Relaxed structures from a DFT study of NH2NH adsorbed on Rh(111) precovered with 6.0 Cl per nm²

They can include metastable forms and reference structures, such as a clean host or a free molecule. Learned potentials proposed many of the starting structures, and made any amorphous part.

A slab (Cl6H3N2Rh64), relaxed in rev-vdW-DF2 with the first 32 atoms held:
75
Lattice="10.7803 0 0 -5.3901 9.336 0 0 0 22.5" pbc="T T F"
Rh 0 1.556 6
Rh 2.695 1.556 6
Rh 5.39 1.556 6
Rh 8.085 1.556 6
Rh -1.347 3.89 6
Rh 1.347 3.89 6
Rh 4.043 3.89 6
Rh 6.738 3.89 6
Rh -2.695 6.224 6
Rh 0 6.224 6
Rh 2.695 6.224 6
Rh 5.39 6.224 6
Rh -4.043 8.558 6
Rh -1.348 8.558 6
Rh 1.348 8.558 6
Rh 4.043 8.558 6
Rh 1.347 0.778 8.2
Rh 4.043 0.778 8.2
Rh 6.738 0.778 8.2
Rh 9.433 0.778 8.2
Rh 0 3.112 8.2
Rh 2.695 3.112 8.2
Rh 5.39 3.112 8.2
Rh 8.085 3.112 8.2
Rh -1.347 5.446 8.2
Rh 1.347 5.446 8.2
Rh 4.043 5.446 8.2
Rh 6.738 5.446 8.2
Rh -2.695 7.78 8.2
Rh 0 7.78 8.2
Rh 2.695 7.78 8.2
Rh 5.39 7.78 8.2
Rh 0 0.001 10.368
Rh 5.382 0.019 10.41
Rh 8.09 0 10.377
Rh 4.036 2.324 10.366
Rh 6.742 2.333 10.362
Rh 9.422 2.332 10.417
Rh 1.333 2.356 10.37
Rh -0.017 4.667 10.374
Rh 2.704 4.661 10.375
Rh 5.394 4.682 10.37
Rh 8.076 4.667 10.414
Rh -4.04 7.001 10.368
Rh -1.333 6.996 10.374
Rh 1.342 7.02 10.381
Rh 4.025 6.995 10.369
Rh -2.702 9.332 10.367
Rh 2.659 1.558 12.537
Rh 1.342 3.888 12.526
Rh -0.002 6.237 12.53
Rh 2.708 6.212 12.526
Rh 5.369 6.214 12.545
Rh 4.033 8.538 12.538
Rh -4.047 8.552 12.501
Rh 8.106 1.528 12.559
Rh -0.009 1.575 12.557
Rh 5.311 1.579 12.585
Rh -1.382 3.876 12.599
Rh 4.043 3.859 12.569
Rh 6.748 3.922 12.553
Rh -2.684 6.217 12.557
Rh -1.339 8.554 12.557
Rh 1.336 8.587 12.562
N 4.893 2.881 14.167
Cl 1.399 5.482 14.408
Cl 1.378 1.357 14.531
N 6.108 3.55 14.535
Cl -2.155 7.49 14.531
Cl 4.972 7.477 14.523
Cl 7.324 0.406 14.585
Cl -1.52 3.725 14.904
H 4.343 2.561 14.975
H 6.779 2.933 15.023
H 5.931 4.408 15.076

A slab (Cl6H3N2Rh64), relaxed in rev-vdW-DF2 with the first 32 atoms held:
75
Lattice="10.7803 0 0 -5.3901 9.336 0 0 0 22.5" pbc="T T F"
Rh 0 1.556 6
Rh 2.695 1.556 6
Rh 5.39 1.556 6
Rh 8.085 1.556 6
Rh -1.347 3.89 6
Rh 1.347 3.89 6
Rh 4.043 3.89 6
Rh 6.738 3.89 6
Rh -2.695 6.224 6
Rh 0 6.224 6
Rh 2.695 6.224 6
Rh 5.39 6.224 6
Rh -4.043 8.558 6
Rh -1.348 8.558 6
Rh 1.348 8.558 6
Rh 4.043 8.558 6
Rh 1.347 0.778 8.2
Rh 4.043 0.778 8.2
Rh 6.738 0.778 8.2
Rh 9.433 0.778 8.2
Rh 0 3.112 8.2
Rh 2.695 3.112 8.2
Rh 5.39 3.112 8.2
Rh 8.085 3.112 8.2
Rh -1.347 5.446 8.2
Rh 1.347 5.446 8.2
Rh 4.043 5.446 8.2
Rh 6.738 5.446 8.2
Rh -2.695 7.78 8.2
Rh 0 7.78 8.2
Rh 2.695 7.78 8.2
Rh 5.39 7.78 8.2
Rh 1.345 2.335 10.33
Rh 2.68 0.005 10.4
Rh 8.09 0.011 10.375
Rh 10.773 0.001 10.416
Rh -1.348 2.338 10.354
Rh 4.032 2.341 10.392
Rh 6.716 2.33 10.376
Rh -0.021 4.665 10.379
Rh 2.679 4.675 10.407
Rh 5.392 4.663 10.371
Rh 8.076 4.676 10.358
Rh -1.363 7.024 10.383
Rh 1.337 6.989 10.374
Rh 4.046 7.001 10.369
Rh 6.731 7.004 10.418
Rh -0.001 9.332 10.367
Rh 8.091 1.541 12.532
Rh 2.696 1.575 12.539
Rh -1.362 3.888 12.496
Rh 6.72 3.88 12.53
Rh 2.653 6.198 12.537
Rh 1.347 8.564 12.508
Rh 4.059 8.588 12.549
Rh 5.384 1.542 12.556
Rh 0.029 1.577 12.579
Rh 1.331 3.878 12.584
Rh 4.048 3.897 12.555
Rh -0.01 6.226 12.561
Rh 5.411 6.195 12.563
Rh -2.687 6.255 12.57
Rh -4.07 8.541 12.591
Rh -1.336 8.585 12.559
N 0.856 2.647 14.162
Cl 8.06 2.968 14.438
Cl 2.677 7.81 14.405
N 2.067 1.964 14.525
Cl 4.844 0.412 14.589
Cl 4.747 4.937 14.574
Cl -1.287 6.136 14.553
Cl -4.275 8.373 14.903
H 1.868 1.06 15.008
H 0.298 2.947 14.974
H 2.711 2.569 15.053

A slab (Cl6H3N2Rh64), relaxed in rev-vdW-DF2 with the first 32 atoms held:
75
Lattice="10.7803 0 0 -5.3901 9.336 0 0 0 22.5" pbc="T T F"
Rh 0 1.556 6
Rh 2.695 1.556 6
Rh 5.39 1.556 6
Rh 8.085 1.556 6
Rh -1.347 3.89 6
Rh 1.347 3.89 6
Rh 4.043 3.89 6
Rh 6.738 3.89 6
Rh -2.695 6.224 6
Rh 0 6.224 6
Rh 2.695 6.224 6
Rh 5.39 6.224 6
Rh -4.043 8.558 6
Rh -1.348 8.558 6
Rh 1.348 8.558 6
Rh 4.043 8.558 6
Rh 1.347 0.778 8.2
Rh 4.043 0.778 8.2
Rh 6.738 0.778 8.2
Rh 9.433 0.778 8.2
Rh 0 3.112 8.2
Rh 2.695 3.112 8.2
Rh 5.39 3.112 8.2
Rh 8.085 3.112 8.2
Rh -1.347 5.446 8.2
Rh 1.347 5.446 8.2
Rh 4.043 5.446 8.2
Rh 6.738 5.446 8.2
Rh -2.695 7.78 8.2
Rh 0 7.78 8.2
Rh 2.695 7.78 8.2
Rh 5.39 7.78 8.2
Rh -2.691 9.33 10.336
Rh 0.004 0.012 10.396
Rh 5.373 0.005 10.401
Rh 1.347 2.329 10.364
Rh 4.044 2.34 10.413
Rh 6.738 2.332 10.418
Rh 9.426 2.332 10.359
Rh -2.687 4.663 10.37
Rh -0.005 4.687 10.376
Rh 2.686 4.658 10.373
Rh 5.393 4.66 10.364
Rh -1.359 7.006 10.383
Rh 1.348 7.004 10.368
Rh 4.048 7.014 10.372
Rh 6.723 6.998 10.388
Rh 2.671 9.333 10.386
Rh 0.009 1.558 12.512
Rh -1.345 3.906 12.527
Rh 1.357 3.905 12.529
Rh 4.039 3.875 12.547
Rh -2.696 6.197 12.538
Rh 0.003 6.236 12.549
Rh 2.684 6.229 12.515
Rh 5.385 6.255 12.531
Rh 8.07 1.528 12.567
Rh 2.685 1.587 12.556
Rh 5.401 1.581 12.593
Rh 6.776 3.882 12.564
Rh 1.317 8.538 12.55
Rh -4.037 8.56 12.585
Rh -1.419 8.591 12.578
Rh 4.054 8.557 12.559
N -2.756 8.804 14.167
Cl 3.979 5.454 14.412
Cl 8.906 0.383 14.546
N 2.623 0.856 14.539
Cl 0.111 3.242 14.458
Cl 7.519 5.097 14.568
Cl 0.544 7.385 14.562
Cl 5.536 1.795 14.907
H 3.504 1.134 15.027
H -2.705 8.166 14.974
H 1.776 1.104 15.07

A slab (Cl6H3N2Rh64), relaxed in rev-vdW-DF2 with the first 32 atoms held:
75
Lattice="10.7803 0 0 -5.3901 9.336 0 0 0 22.5" pbc="T T F"
Rh 0 1.556 6
Rh 2.695 1.556 6
Rh 5.39 1.556 6
Rh 8.085 1.556 6
Rh -1.347 3.89 6
Rh 1.347 3.89 6
Rh 4.043 3.89 6
Rh 6.738 3.89 6
Rh -2.695 6.224 6
Rh 0 6.224 6
Rh 2.695 6.224 6
Rh 5.39 6.224 6
Rh -4.043 8.558 6
Rh -1.348 8.558 6
Rh 1.348 8.558 6
Rh 4.043 8.558 6
Rh 1.347 0.778 8.2
Rh 4.043 0.778 8.2
Rh 6.738 0.778 8.2
Rh 9.433 0.778 8.2
Rh 0 3.112 8.2
Rh 2.695 3.112 8.2
Rh 5.39 3.112 8.2
Rh 8.085 3.112 8.2
Rh -1.347 5.446 8.2
Rh 1.347 5.446 8.2
Rh 4.043 5.446 8.2
Rh 6.738 5.446 8.2
Rh -2.695 7.78 8.2
Rh 0 7.78 8.2
Rh 2.695 7.78 8.2
Rh 5.39 7.78 8.2
Rh -0.004 0.014 10.412
Rh 2.695 0.011 10.412
Rh 8.083 0 10.36
Rh 1.353 2.331 10.365
Rh 4.053 2.322 10.371
Rh 9.424 2.328 10.379
Rh 6.731 2.355 10.364
Rh -2.696 4.67 10.368
Rh -0.001 4.685 10.371
Rh 2.692 4.658 10.419
Rh 5.369 4.662 10.372
Rh -4.051 7.021 10.374
Rh -1.377 7.006 10.372
Rh 1.343 7.002 10.36
Rh 4.055 6.993 10.371
Rh 0 9.329 10.383
Rh 5.41 1.561 12.536
Rh -1.369 3.904 12.518
Rh 1.33 3.932 12.533
Rh 6.718 3.886 12.522
Rh -2.707 6.236 12.527
Rh 2.688 6.21 12.548
Rh 5.366 6.225 12.53
Rh 1.344 8.556 12.499
Rh 4.058 8.567 12.542
Rh -0.024 1.543 12.55
Rh 2.728 1.571 12.578
Rh 8.067 1.58 12.557
Rh 3.99 3.886 12.634
Rh -0.037 6.236 12.558
Rh -4.06 8.597 12.592
Rh -1.365 8.558 12.567
Cl -0.075 3.18 14.443
Cl 6.68 5.426 14.401
Cl 2.828 7.678 14.427
Cl 6.701 1.56 14.555
N 3.054 2.111 14.595
N 3.567 3.442 14.56
Cl -0.719 7.388 14.554
H 2.824 4.059 14.921
Cl -4.27 8.89 14.879
H 3.775 1.473 14.959
H 2.182 1.993 15.132
